Relaxed crystal structures

Ca3Mg7Pd4 (C2/m), relaxed in r2SCAN+rVV10:
{"group": "C2/m", "cell": {"a": 16.229, "b": 4.356, "c": 10.399, "beta": 124.48}, "sites": [["Ca", "2a", 0, 0, 0], ["Ca", "4i", 0.3072, 0, 0.2931], ["Mg", "2c", 0, 0, 0.5], ["Mg", "4i", 0.1678, 0, 0.4255], ["Mg", "4i", 0.3156, 0, 0.9805], ["Mg", "4i", 0.4882, 0, 0.7138], ["Pd", "4i", 0.1073, 0, 0.8184], ["Pd", "4i", 0.3302, 0, 0.7288]]}

Mg2Cu3Zn (P63/mmc), relaxed in r2SCAN+rVV10:
{"group": "P6_3/mmc", "cell": {"a": 4.993, "c": 7.915}, "sites": [["Mg", "4f", "1/3", "2/3", 0.0638], ["Cu", "6h", 0.8291, 0.6582, 0.25], ["Zn", "2a", 0, 0, 0]]}

MgZn2 (P63/mmc), relaxed in r2SCAN+rVV10:
{"group": "P6_3/mmc", "cell": {"a": 5.112, "c": 8.394}, "sites": [["Mg", "4f", "1/3", "2/3", 0.0625], ["Zn", "6h", 0.8307, 0.6614, 0.25], ["Zn", "2a", 0, 0, 0]]}

MgIrB (P6222), relaxed in r2SCAN+rVV10:
{"group": "P6_222", "cell": {"a": 5.261, "c": 9.418}, "sites": [["Mg", "3a", 0, 0, 0], ["Mg", "3d", 0.5, 0, 0.5], ["Ir", "6f", 0.5, 0, 0.2111], ["B", "6i", 0.397, 0.794, 0]]}

MgTiRh (P4/nmm), relaxed in r2SCAN+rVV10:
{"group": "P4/nmm", "origin": 2, "cell": {"a": 3.089, "c": 10.11}, "sites": [["Mg", "2c", 0.25, 0.25, 0.1089], ["Ti", "2c", 0.25, 0.25, 0.4112], ["Rh", "2c", 0.25, 0.25, 0.7253]]}

CaMg4Zn2 (Cmmm), relaxed in r2SCAN+rVV10:
{"group": "Cmmm", "cell": {"a": 4.236, "b": 16.608, "c": 4.412}, "sites": [["Ca", "2a", 0, 0, 0], ["Mg", "4i", 0, 0.3227, 0], ["Mg", "4j", 0, 0.1796, 0.5], ["Zn", "4j", 0, 0.4266, 0.5]]}

CaMg4Zn2 (P42/mnm), relaxed in r2SCAN+rVV10:
{"group": "P4_2/mnm", "cell": {"a": 8.28, "c": 4.514}, "sites": [["Ca", "2b", 0, 0, 0.5], ["Mg", "8i", 0.0926, 0.6589, 0], ["Zn", "4f", 0.2181, 0.2181, 0]]}

Mg2PtAl (P63/mmc), relaxed in r2SCAN+rVV10:
{"group": "P6_3/mmc", "cell": {"a": 4.35, "c": 8.577}, "sites": [["Mg", "4f", "1/3", "2/3", 0.5811], ["Pt", "2c", "1/3", "2/3", 0.25], ["Al", "2b", 0, 0, 0.25]]}

MgIrB (Pnma), relaxed in r2SCAN+rVV10:
{"group": "Pnma", "cell": {"a": 6.412, "b": 3.527, "c": 6.557}, "sites": [["Mg", "4c", 0.0234, 0.25, 0.6658], ["Ir", "4c", 0.1641, 0.25, 0.0549], ["B", "4c", 0.8018, 0.25, 0.1259]]}
